Relaxed crystal structures

K2LiVBr6 (C2/m), relaxed in r2SCAN+rVV10:
{"group": "C2/m", "cell": {"a": 12.361, "b": 7.243, "c": 6.444, "beta": 100.7}, "sites": [["K", "4i", 0.3316, 0, 0.2682], ["Li", "2a", 0, 0, 0], ["V", "2c", 0, 0, 0.5], ["Br", "4i", 0.1682, 0, 0.8009], ["Br", "8j", 0.0851, 0.2453, 0.2997]]}

LiV2O4 (Fd-3m), relaxed in r2SCAN+rVV10:
{"group": "Fd-3m", "origin": 2, "cell": {"a": 8.185}, "sites": [["Li", "8a", 0.125, 0.125, 0.125], ["V", "16d", 0.5, 0.5, 0.5], ["O", "32e", 0.26, 0.26, 0.26]]}

V2O3(OH) (Pm), relaxed in r2SCAN+rVV10:
{"group": "Pm", "cell": {"a": 4.807, "b": 2.866, "c": 4.464, "beta": 86.99}, "sites": [["V", "1a", 0, 0, 0], ["V", "1b", 0.5257, 0.5, 0.5308], ["O", "1a", 0.3561, 0, 0.2651], ["O", "1a", 0.6901, 0, 0.7516], ["O", "1b", 0.8367, 0.5, 0.2396], ["O", "1b", 0.196, 0.5, 0.7815], ["H", "1a", 0.4837, 0, 0.0844]]}

LiVO2F (Cc), relaxed in r2SCAN+rVV10:
{"group": "Cc", "cell": {"a": 9.217, "b": 5.046, "c": 5.33, "beta": 130.15}, "sites": [["Li", "4a", 0.28, 0.2611, 0.72], ["V", "4a", 1.006, 0.2213, 1.0317], ["O", "4a", 0.2331, 0.3654, 0.2636], ["O", "4a", 0.0419, 0.9291, 0.8836], ["F", "4a", 0.9152, 0.4355, 0.6249]]}

Li2CoVO4 (Pc), relaxed in r2SCAN+rVV10:
{"group": "Pn", "cell": {"a": 6.293, "b": 5.466, "c": 4.985, "beta": 89.38}, "sites": [["V", "2a", 0, 0.8315, 0], ["Co", "2a", 0.2497, 0.3263, 0.9974], ["Li", "2a", 0.7503, 0.3312, 0.9954], ["Li", "2a", 0.4986, 0.8274, 0.9949], ["O", "2a", 0.2295, 0.6659, 0.8888], ["O", "2a", 0.768, 0.6738, 0.8854], ["O", "2a", -0.0032, 0.1422, 0.8935], ["O", "2a", 0.5026, 0.165, 0.8588]]}

TaVO3(OH) (P21), relaxed in r2SCAN+rVV10:
{"group": "P2_1", "cell": {"a": 4.568, "b": 4.999, "c": 6.047, "beta": 89.88}, "sites": [["V", "2a", 0.7441, 0, 0.869], ["Ta", "2a", 0.7377, 0.0337, 0.3849], ["O", "2a", 0.9887, 0.3636, 0.8687], ["O", "2a", 0.4884, 0.657, 0.8633], ["O", "2a", 0.0168, 0.3282, 0.388], ["O", "2a", 0.4978, 0.6887, 0.3813], ["H", "2a", 0.8098, 0.4768, 0.8757]]}

NbVO3(OH) (P21), relaxed in r2SCAN+rVV10:
{"group": "P2_1", "cell": {"a": 4.581, "b": 4.994, "c": 6.012, "beta": 89.94}, "sites": [["V", "2a", 0.7412, 0, 0.8677], ["Nb", "2a", 0.7357, 0.0395, 0.389], ["O", "2a", 0.9909, 0.3604, 0.8728], ["O", "2a", 0.4825, 0.664, 0.8675], ["O", "2a", 0.0191, 0.3311, 0.3819], ["O", "2a", 0.4988, 0.6908, 0.3743], ["H", "2a", 0.8159, 0.4758, 0.8808]]}

CoVO2(OH)2 (P21), relaxed in r2SCAN+rVV10:
{"group": "P2_1", "cell": {"a": 4.454, "b": 4.917, "c": 5.883, "beta": 90.63}, "sites": [["Co", "2a", 0.7333, 0, 0.8656], ["V", "2a", 0.7127, 0.0008, 0.3688], ["O", "2a", 1.0014, 0.3517, 0.8697], ["O", "2a", 0.4893, 0.6598, 0.8563], ["O", "2a", 0.9902, 0.3492, 0.3913], ["O", "2a", 0.5168, 0.6719, 0.3928], ["H", "2a", 0.8264, 0.4743, 0.8707], ["H", "2a", 0.8202, 0.48, 0.3847]]}

NbVO3(OH) (Cc), relaxed in r2SCAN+rVV10:
{"group": "Cc", "cell": {"a": 6.067, "b": 9.314, "c": 5.805, "beta": 121.61}, "sites": [["V", "4a", 0, 0.875, 0], ["Nb", "4a", 0.443, 0.8595, 0.9619], ["O", "4a", 0.164, 1.011, 0.3186], ["O", "4a", 0.8302, 0.7497, 0.6619], ["O", "4a", 0.6543, 0.9965, 0.3431], ["O", "4a", 0.3164, 0.7329, 0.6591], ["H", "4a", 0.7223, 0.9159, 0.4727]]}

NbVO3(OH) (Cc), relaxed in r2SCAN+rVV10:
{"group": "Cc", "cell": {"a": 6.085, "b": 9.851, "c": 5.562, "beta": 123.32}, "sites": [["V", "4a", 0, 0.8806, 0], ["Nb", "4a", 0.4499, 0.8565, 0.9752], ["O", "4a", 0.1363, 0.0404, 0.2612], ["O", "4a", 0.8717, 0.7111, 0.7392], ["O", "4a", 0.6082, 0.0477, 0.2242], ["O", "4a", 0.3396, 0.7068, 0.7069], ["H", "4a", 0.5316, 0.1113, 0.0598]]}

NbVO3(OH) (Cc), relaxed in r2SCAN+U:
{"group": "Cc", "cell": {"a": 6.159, "b": 9.38, "c": 5.858, "beta": 121.83}, "sites": [["V", "4a", 0, 0.875, 0], ["Nb", "4a", 0.4419, 0.8587, 0.9591], ["O", "4a", 0.1714, 0.0131, 0.3208], ["O", "4a", 0.8376, 0.747, 0.6598], ["O", "4a", 0.6527, 0.9982, 0.3424], ["O", "4a", 0.3151, 0.7331, 0.6609], ["H", "4a", 0.7206, 0.9183, 0.4698]]}

NbVO3(OH) (P1), relaxed in r2SCAN+rVV10:
{"group": "P1", "cell": {"a": 6.045, "b": 5.546, "c": 5.825, "alpha": 106.94, "beta": 121.74, "gamma": 56.78}, "sites": [["V", "1a", 0.122, 0.756, 0], ["V", "1a", 0.8946, 0.2478, 0.5124], ["Nb", "1a", 0.6058, 0.7584, 0.9414], ["Nb", "1a", 0.3204, 0.2739, 0.4719], ["O", "1a", 0.1589, 0.0217, 0.3183], ["O", "1a", 0.0912, 0.5063, 0.6635], ["O", "1a", 0.673, 0.9897, 0.3406], ["O", "1a", 0.5959, 0.4735, 0.6643], ["O", "1a", 0.1957, 0.9726, 0.8328], ["O", "1a", 0.588, 0.4962, 0.1501], ["O", "1a", 0.6575, 0.0061, 0.8218], ["O", "1a", 0.0686, 0.5276, 0.167], ["H", "1a", 0.8211, 0.8244, 0.4659], ["H", "1a", 0.6144, 0.3239, 0.0336]]}

NbVO3(OH) (Cc), relaxed in r2SCAN+rVV10:
{"group": "Cc", "cell": {"a": 5.998, "b": 9.971, "c": 5.527, "beta": 122.89}, "sites": [["V", "4a", 0.005, 0.8853, 0.012], ["Nb", "4a", 0.4935, 0.8733, 0.9604], ["O", "4a", 0.1525, 0.0427, 0.2843], ["O", "4a", 0.8892, 0.7034, 0.7587], ["O", "4a", 0.6266, 0.0381, 0.2477], ["O", "4a", 0.3605, 0.7115, 0.7295], ["H", "4a", 0.4798, 0.1449, 0.9289]]}

MgVO3 (P-1), relaxed in r2SCAN+rVV10:
{"group": "P-1", "cell": {"a": 5.385, "b": 5.5, "c": 5.388, "alpha": 55.16, "beta": 55.25, "gamma": 53.79}, "sites": [["Mg", "2i", 0.358, 0.3498, 0.3588], ["V", "2i", 0.1408, 0.1428, 0.1644], ["O", "2i", 0.55, 0.965, 0.2228], ["O", "2i", 0.2169, 0.5753, 0.9426], ["O", "2i", 0.9473, 0.2301, 0.5651]]}
